Relaxed structures: Fm-3m CaO(100) on P3221 SiO2(01-11)

3 cells of CaO(100) on 1 of SiO2(01-11), with [001] along [2-1-10]; the film is strained by +1.7% and −4.9% in the plane and +1.1% along its normal. The learned potential PET-MAD placed the film on the substrate, for up to three pairs of terminations. DFT then relaxed up to 6 Å on each side of the interface, with the rest of the substrate held and the rest of the film rigid, and the same atoms of each slab alone.

The interface (24 Ca, 60 O and 18 Si atoms), relaxed in r2SCAN+rVV10:
102
Lattice="4.874 0 0 2.437 6.8404 0 0 0 51.2" pbc="T T F"
O 3.545 5.478 6.747
O 1.808 3.472 7.546
Si 2.731 4.816 7.861
O 4.761 1.616 8.011
Si 1.31 2.265 8.431
O 2.303 0.99 8.56
O 6.52 5.864 8.65
Si 3.807 0.562 8.716
O 3.58 4.306 9.219
O 1.1 2.708 9.992
O 4.152 0.84 10.662
Si 3.594 4.703 10.75
O 4.586 5.973 11.034
Si 5.047 2.236 11.184
O 2.179 5.136 11.385
O 4.017 3.386 11.613
Si 6.034 6.329 11.604
O 1.107 1.922 12.44
O 5.981 6.646 13.18
Si 1.132 2.183 14.035
O 4.112 5.115 14.183
O 2.092 3.445 14.356
Si 5.047 6.402 14.471
O 4.529 2.519 14.586
O 1.675 0.849 14.758
Si 3.569 3.78 14.906
O 5.981 6.158 15.761
O 3.544 4.042 16.502
Si 6.006 6.419 17.357
O 1.675 2.51 17.505
O 4.529 0.84 17.677
Si 2.61 3.797 17.792
O 4.529 6.755 17.907
O 6.549 5.085 18.079
Si 1.132 1.176 18.228
O 3.544 3.553 19.083
O 1.107 1.437 19.823
Si 3.611 3.925 20.644
O 4.568 5.213 20.817
O 4.122 0.051 20.97
Si 5.099 1.317 21.174
O 2.134 4.268 21.178
O 4.218 2.652 21.428
Si 5.998 5.485 21.516
O 1.147 1.133 22.496
O 5.803 5.525 23.09
Si 1.449 1.498 24.041
O 2.529 2.721 24.127
Si 5.431 5.699 24.639
O 2.095 0.239 24.812
O 5.002 1.988 24.855
O 4.35 4.505 25.013
Si 3.756 3.009 25.143
O 6.672 5.838 25.577
O 3.309 2.793 26.706
Ca 3.216 5.243 27.312
Ca 3.31 0.358 27.365
Ca 5.755 2.809 27.481
O 0.864 0.599 27.699
O 5.501 4.991 27.798
Ca 0.837 0.503 29.945
O 3.28 0.572 29.93
O 5.72 2.793 29.935
O 3.213 5.044 29.985
Ca 5.677 5.095 29.981
Ca 3.275 2.811 30.078
O 0.823 0.523 32.394
Ca 3.26 0.523 32.394
O 3.26 2.803 32.394
Ca 5.697 2.803 32.394
Ca 3.26 5.083 32.394
O 5.697 5.083 32.394
Ca 0.823 0.523 34.818
O 3.26 0.523 34.818
Ca 3.26 2.803 34.818
O 5.697 2.803 34.818
O 3.26 5.083 34.818
Ca 5.697 5.083 34.818
O 0.823 0.523 37.242
Ca 3.26 0.523 37.242
O 3.26 2.803 37.242
Ca 5.697 2.803 37.242
Ca 3.26 5.083 37.242
O 5.697 5.083 37.242
Ca 0.823 0.523 39.666
O 3.26 0.523 39.666
Ca 3.26 2.803 39.666
O 5.697 2.803 39.666
O 3.26 5.083 39.666
Ca 5.697 5.083 39.666
O 0.821 0.522 42.064
Ca 3.263 0.521 42.077
O 3.258 2.803 42.064
Ca 5.7 2.801 42.077
Ca 3.263 5.081 42.077
O 5.695 5.083 42.064
O 3.26 0.52 44.432
O 5.697 2.8 44.432
O 3.26 5.08 44.432
Ca 0.825 0.52 44.471
Ca 3.261 2.8 44.471
Ca 5.699 5.08 44.471

The strained slab of Fm-3m CaO(100) alone (24 Ca and 24 O atoms), relaxed in r2SCAN+rVV10:
48
Lattice="4.874 0 0 2.437 6.8404 0 0 0 30.24" pbc="T T F"
O 0.829 0.534 6.715
Ca 3.267 0.534 6.69
O 3.266 2.814 6.715
Ca 5.704 2.814 6.69
Ca 3.267 5.094 6.69
O 5.704 5.094 6.715
Ca 0.831 0.534 9.077
O 3.266 0.534 9.066
Ca 3.267 2.814 9.077
O 5.703 2.814 9.066
O 3.266 5.094 9.066
Ca 5.704 5.094 9.077
O 0.83 0.535 11.485
Ca 3.267 0.535 11.485
O 3.267 2.815 11.485
Ca 5.704 2.815 11.485
Ca 3.266 5.095 11.485
O 5.704 5.095 11.485
Ca 0.83 0.535 13.909
O 3.267 0.535 13.909
Ca 3.267 2.815 13.909
O 5.704 2.815 13.909
O 3.266 5.095 13.909
Ca 5.704 5.095 13.909
O 0.83 0.535 16.333
Ca 3.267 0.535 16.333
O 3.267 2.815 16.333
Ca 5.704 2.815 16.333
Ca 3.266 5.095 16.333
O 5.704 5.095 16.333
Ca 0.83 0.535 18.757
O 3.267 0.535 18.757
Ca 3.267 2.815 18.757
O 5.704 2.815 18.757
O 3.266 5.095 18.757
Ca 5.704 5.095 18.757
O 0.827 0.534 21.154
Ca 3.27 0.533 21.168
O 3.264 2.814 21.154
Ca 5.707 2.813 21.168
Ca 3.27 5.093 21.168
O 5.701 5.094 21.154
O 3.266 0.532 23.523
O 5.703 2.812 23.523
O 3.266 5.092 23.523
Ca 0.831 0.532 23.562
Ca 3.268 2.812 23.562
Ca 5.705 5.092 23.562
